Relaxed structures: I41/amd Sn(110) on P4/mmm BaNb4O6(100)

5 cells of Sn(110) on 2 of BaNb4O6(100), with [1-10] along [010]; the film is strained by +2.9% and +1.3% in the plane and −1.3% along its normal. The learned potential PET-MAD placed the film on the substrate, for up to three pairs of terminations. DFT then relaxed up to 6 Å on each side of the interface, with the rest of the substrate held and the rest of the film rigid, and the same atoms of each slab alone.

The interface (6 Ba, 24 Nb, 36 O and 30 Sn atoms), relaxed in r2SCAN+rVV10:
96
Lattice="-8.3617 0 0 -4.1809 -8.1947 0 0 0 38.4" pbc="T T F"
O -10.452 -6.189 7.732
O -6.271 -6.189 7.732
O -8.368 -4.099 7.652
O -4.187 -4.099 7.652
O -6.278 -2.003 7.726
O -2.097 -2.003 7.726
Nb -6.273 -4.092 7.788
Nb -2.092 -4.092 7.788
Ba -4.183 -0.003 7.829
Ba -0.002 -0.003 7.829
Nb -10.452 -6.093 9.741
Nb -6.271 -6.093 9.741
Nb -8.366 -4.098 9.707
Nb -4.185 -4.098 9.707
Nb -6.274 -2.103 9.744
Nb -2.093 -2.103 9.744
O -6.272 0 9.699
O -2.091 0 9.699
O -8.363 -6.204 9.818
O -4.182 -6.204 9.818
O -8.365 -1.987 9.816
O -4.184 -1.987 9.816
O -10.454 -6.206 11.886
O -6.273 -6.206 11.886
O -8.365 -4.093 11.878
Nb -6.271 -4.097 11.919
O -4.184 -4.093 11.878
Nb -2.09 -4.097 11.919
O -6.276 -1.989 11.888
O -2.095 -1.989 11.888
Ba -4.182 -0.001 11.898
Ba -0.001 -0.001 11.898
O -6.274 -0.001 13.904
O -2.091 0 13.916
O -8.366 -6.203 13.982
O -4.185 -6.204 13.989
Nb -10.453 -6.119 13.951
Nb -6.274 -6.117 13.954
Nb -8.368 -4.097 13.967
Nb -4.182 -4.099 13.966
Nb -6.273 -2.078 13.952
Nb -2.093 -2.077 13.957
O -8.362 -1.992 13.984
O -4.182 -1.992 13.99
O -10.445 -6.186 16.021
O -6.284 -6.147 16.028
O -6.285 -2.012 16.019
O -2.09 -2.049 16.031
O -8.365 -4.097 16.105
O -4.184 -4.1 16.11
Ba -8.338 -0.001 16.052
Ba -4.213 0 16.056
Nb -10.456 -4.11 16.156
Nb -6.272 -4.087 16.161
O -6.281 -8.19 17.63
O -10.459 -8.193 17.825
Nb -10.463 -6.196 18.149
O -8.368 -6.203 18.137
Nb -6.273 -6.22 18.122
O -4.179 -6.216 18.128
O -8.362 -1.984 18.133
Nb -6.274 -2.021 18.149
O -4.191 -1.983 18.116
Nb -2.087 -1.954 18.126
Nb -8.369 -4.094 18.171
Nb -4.181 -4.094 18.181
Sn -6.3 -4.399 20.332
Sn -2.123 -3.788 20.334
Sn -1.991 -0.037 20.644
Sn -10.266 -6.684 21.014
Sn -6.306 -1.484 20.994
Sn -4.243 -3.891 22.52
Sn -8.66 -2.256 22.53
Sn -4.303 -7.091 22.671
Sn -8.257 -5.306 22.67
Sn -4.055 -0.596 22.663
Sn -10.539 -8.094 24.677
Sn -6.344 -6.393 24.766
Sn -10.481 -4.847 24.793
Sn -6.383 -3.096 24.782
Sn -2.16 -1.616 24.806
Sn -8.442 -7.249 26.77
Sn -4.261 -5.61 26.77
Sn -8.442 -3.971 26.77
Sn -4.261 -2.332 26.77
Sn -8.442 -0.693 26.77
Sn -6.35 -8.081 28.858
Sn -10.53 -6.442 28.858
Sn -6.35 -4.803 28.858
Sn -2.169 -3.164 28.858
Sn -6.35 -1.525 28.858
Sn -4.264 -7.244 30.806
Sn -8.445 -5.605 30.806
Sn -4.264 -3.966 30.806
Sn -8.445 -2.327 30.806
Sn -4.264 -0.688 30.806

The strained slab of I41/amd Sn(110) alone (30 Sn atoms), relaxed in r2SCAN+rVV10:
30
Lattice="-8.3617 0 0 -4.1809 -8.1947 0 0 0 24" pbc="T T F"
Sn -10.23 -6.924 6.959
Sn -6.051 -5.283 6.963
Sn -1.871 -3.646 6.964
Sn -6.053 -2.011 6.964
Sn -1.868 -0.373 6.966
Sn -4.213 -7.017 8.824
Sn -8.397 -5.378 8.826
Sn -4.215 -3.74 8.829
Sn -8.395 -2.103 8.831
Sn -4.216 -0.463 8.826
Sn -6.331 -6.723 11.02
Sn -10.511 -5.085 11.023
Sn -6.329 -3.446 11.025
Sn -2.148 -1.804 11.024
Sn -6.331 -0.166 11.022
Sn -8.64 -6.971 12.991
Sn -4.459 -5.332 12.991
Sn -8.64 -3.693 12.991
Sn -4.459 -2.055 12.991
Sn -0.278 -0.416 12.991
Sn -6.548 -7.803 15.079
Sn -10.729 -6.164 15.079
Sn -6.548 -4.525 15.079
Sn -2.367 -2.886 15.079
Sn -6.548 -1.247 15.079
Sn -4.462 -6.966 17.028
Sn -8.643 -5.327 17.028
Sn -4.462 -3.688 17.028
Sn -8.643 -2.049 17.028
Sn -4.462 -0.41 17.028

The interface (6 Ba, 24 Nb, 36 O and 30 Sn atoms), relaxed in r2SCAN+rVV10:
96
Lattice="-8.3617 0 0 -4.1809 -8.1947 0 0 0 38.4" pbc="T T F"
O -8.365 -2.088 7.249
O -4.184 -2.088 7.249
O -8.362 -6.102 7.282
O -4.181 -6.102 7.282
Nb -10.452 -6.107 7.702
Nb -6.271 -6.107 7.702
Nb -8.365 -4.09 7.689
Nb -4.184 -4.09 7.689
Nb -6.28 -2.085 7.694
Nb -2.099 -2.085 7.694
O -10.458 -8.187 7.813
O -6.277 -8.187 7.813
Nb -6.27 -4.092 9.618
Nb -2.089 -4.092 9.618
Ba -8.366 -8.194 9.705
Ba -4.185 -8.194 9.705
O -10.452 -6.199 9.701
O -6.271 -6.199 9.701
O -8.361 -4.1 9.723
O -4.181 -4.1 9.723
O -6.276 -1.99 9.695
O -2.095 -1.99 9.695
O -10.45 -8.193 11.833
O -6.269 -8.193 11.833
O -8.361 -6.21 11.8
O -4.18 -6.21 11.8
Nb -10.45 -6.12 11.835
Nb -6.269 -6.12 11.835
Nb -8.365 -4.098 11.836
Nb -4.184 -4.098 11.836
Nb -6.27 -2.074 11.837
Nb -2.09 -2.074 11.837
O -8.362 -1.98 11.802
O -4.181 -1.98 11.802
O -10.455 -6.206 13.864
O -6.275 -6.209 13.867
O -8.362 -4.097 13.905
Nb -6.271 -4.101 13.879
O -4.181 -4.098 13.905
Nb -2.09 -4.094 13.88
O -6.268 -1.989 13.865
O -2.087 -1.986 13.866
Ba -8.361 0 13.941
Ba -4.179 0 13.942
O -8.362 -6.206 15.936
O -4.181 -6.208 15.937
O -8.358 -1.987 15.938
O -4.179 -1.99 15.937
O -6.266 -0.001 15.995
O -2.092 -0.001 15.995
Nb -10.45 -6.119 16.054
Nb -6.27 -6.117 16.066
Nb -8.359 -4.096 16.067
Nb -4.183 -4.098 16.066
Nb -6.269 -2.078 16.056
Nb -2.088 -2.076 16.066
O -10.452 -6.25 17.996
O -6.278 -6.225 17.991
Nb -10.449 -4.14 18.042
O -2.094 -1.989 17.991
O -6.267 -1.941 17.992
O -8.357 -4.098 18.101
Nb -6.267 -4.066 18.055
O -4.179 -4.104 18.102
Ba -8.347 -0.001 18.15
Ba -4.185 -0.002 18.148
Sn -10.42 -4.614 21.066
Sn -6.26 -3.175 21.063
Sn -10.449 -7.991 21.227
Sn -6.188 -6.364 21.179
Sn -1.997 -1.415 21.21
Sn -8.619 -6.398 22.917
Sn -4.428 -1.603 22.918
Sn -4.317 -4.811 22.983
Sn -8.527 -3.182 22.985
Sn -4.348 -8.084 23.09
Sn -10.632 -6.183 25.215
Sn -6.438 -4.552 25.216
Sn -2.232 -2.924 25.239
Sn -6.442 -1.282 25.215
Sn -6.414 -7.827 25.271
Sn -8.758 -8.062 27.183
Sn -4.577 -6.423 27.183
Sn -8.758 -4.784 27.183
Sn -4.577 -3.145 27.183
Sn -8.758 -1.506 27.183
Sn -10.847 -7.254 29.271
Sn -6.666 -5.615 29.271
Sn -2.485 -3.976 29.271
Sn -6.666 -2.337 29.271
Sn -2.485 -0.698 29.271
Sn -4.58 -8.056 31.22
Sn -8.761 -6.418 31.22
Sn -4.58 -4.779 31.22
Sn -8.761 -3.14 31.22
Sn -4.58 -1.501 31.22

The slab of P4/mmm BaNb4O6(100) alone (6 Ba, 24 Nb and 36 O atoms), relaxed in r2SCAN+rVV10:
66
Lattice="-8.3617 0 0 -4.1809 -8.1947 0 0 0 24" pbc="T T F"
O -8.362 -6.102 6.587
O -4.181 -6.102 6.587
O -8.365 -2.088 6.554
O -4.184 -2.088 6.554
Nb -10.452 -6.107 7.007
Nb -6.271 -6.107 7.007
Nb -8.365 -4.09 6.995
Nb -4.184 -4.09 6.995
Nb -6.28 -2.085 7
Nb -2.099 -2.085 7
O -10.458 -8.187 7.119
O -6.277 -8.187 7.119
Nb -6.27 -4.092 8.923
Nb -2.089 -4.092 8.923
Ba -8.366 -8.194 9.011
Ba -4.185 -8.194 9.011
O -10.452 -6.199 9.007
O -6.271 -6.199 9.007
O -8.361 -4.1 9.028
O -4.181 -4.1 9.028
O -6.276 -1.99 9
O -2.095 -1.99 9
O -10.45 -8.193 11.138
O -6.269 -8.193 11.138
O -8.361 -6.21 11.105
O -4.18 -6.21 11.105
Nb -10.45 -6.12 11.14
Nb -6.269 -6.12 11.14
Nb -8.365 -4.098 11.141
Nb -4.184 -4.098 11.141
Nb -6.27 -2.074 11.142
Nb -2.09 -2.074 11.142
O -8.362 -1.98 11.107
O -4.181 -1.98 11.107
O -10.456 -6.209 13.185
O -6.275 -6.209 13.185
O -8.363 -4.097 13.211
Nb -6.272 -4.098 13.173
O -4.182 -4.097 13.211
Nb -2.091 -4.098 13.173
O -6.269 -1.986 13.185
O -2.088 -1.986 13.185
Ba -4.18 0.001 13.215
Ba 0 0.001 13.215
O -8.363 -6.21 15.258
O -4.182 -6.21 15.258
O -8.361 -1.985 15.258
O -4.18 -1.985 15.258
Nb -10.452 -6.092 15.362
Nb -6.271 -6.092 15.362
Nb -8.361 -4.097 15.368
Nb -4.181 -4.097 15.368
Nb -6.272 -2.103 15.362
Nb -2.091 -2.103 15.362
O -6.272 0 15.364
O -2.091 0 15.364
Ba -4.181 0 17.248
Ba 0 0 17.248
Nb -6.272 -4.097 17.305
Nb -2.091 -4.097 17.305
O -10.455 -6.203 17.353
O -6.274 -6.203 17.353
O -8.362 -4.097 17.422
O -4.181 -4.097 17.422
O -6.269 -1.992 17.354
O -2.088 -1.992 17.354
